Relaxed crystal structures

Al4C3 (R-3m), relaxed in HSE06+D3:
{"group": "R-3m", "cell": {"a": 3.303, "c": 24.69}, "sites": [["C", "3a", 0, 0, 0], ["Al", "6c", 0, 0, 0.2936], ["Al", "6c", 0, 0, 0.13], ["C", "6c", 0, 0, 0.2168]]}

HfSi2N4 (R-3m), relaxed in HSE06+D3:
{"group": "R-3m", "cell": {"a": 3.034, "c": 27.67}, "sites": [["Hf", "3a", 0, 0, 0], ["Si", "6c", 0, 0, 0.2282], ["N", "6c", 0, 0, 0.1211], ["N", "6c", 0, 0, 0.2904]]}

HfGe2N4 (R-3m), relaxed in HSE06+D3:
{"group": "R-3m", "cell": {"a": 3.142, "c": 28.31}, "sites": [["Hf", "3a", 0, 0, 0], ["Ge", "6c", 0, 0, 0.2279], ["N", "6c", 0, 0, 0.1233], ["N", "6c", 0, 0, 0.2929]]}

TiGe2N4 (R-3m), relaxed in HSE06+D3:
{"group": "R-3m", "cell": {"a": 3.033, "c": 28.677}, "sites": [["Ti", "3a", 0, 0, 0], ["Ge", "6c", 0, 0, 0.2321], ["N", "6c", 0, 0, 0.1209], ["N", "6c", 0, 0, 0.2964]]}

ZrGe2N4 (R-3m), relaxed in HSE06+D3:
{"group": "R-3m", "cell": {"a": 3.155, "c": 28.196}, "sites": [["Zr", "3a", 0, 0, 0], ["Ge", "6c", 0, 0, 0.2273], ["N", "6c", 0, 0, 0.1238], ["N", "6c", 0, 0, 0.2925]]}

Mg2Al2C2S (R-3m), relaxed in HSE06+D3:
{"group": "R-3m", "cell": {"a": 3.395, "c": 26.086}, "sites": [["S", "3a", 0, 0, 0], ["Mg", "6c", 0, 0, 0.3918], ["Al", "6c", 0, 0, 0.1343], ["C", "6c", 0, 0, 0.2166]]}

SnGe2N4 (R-3m), relaxed in HSE06+D3:
{"group": "R-3m", "cell": {"a": 3.124, "c": 28.432}, "sites": [["Sn", "3a", 0, 0, 0], ["Ge", "6c", 0, 0, 0.2288], ["N", "6c", 0, 0, 0.1227], ["N", "6c", 0, 0, 0.2936]]}

Ge3N4 (R-3m), relaxed in HSE06+D3:
{"group": "R-3m", "cell": {"a": 3.011, "c": 28.562}, "sites": [["Ge", "3a", 0, 0, 0], ["Ge", "6c", 0, 0, 0.2333], ["N", "6c", 0, 0, 0.1201], ["N", "6c", 0, 0, 0.2982]]}

ZnGe2O2N2 (R-3m), relaxed in HSE06+D3:
{"group": "R-3m", "cell": {"a": 3.06, "c": 28.329}, "sites": [["Zn", "3a", 0, 0, 0], ["Ge", "6c", 0, 0, 0.2319], ["N", "6c", 0, 0, 0.1202], ["O", "6c", 0, 0, 0.2943]]}

CdGe2O2N2 (R-3m), relaxed in HSE06+D3:
{"group": "R-3m", "cell": {"a": 3.121, "c": 29.154}, "sites": [["Cd", "3a", 0, 0, 0], ["Ge", "6c", 0, 0, 0.2274], ["N", "6c", 0, 0, 0.1232], ["O", "6c", 0, 0, 0.2878]]}
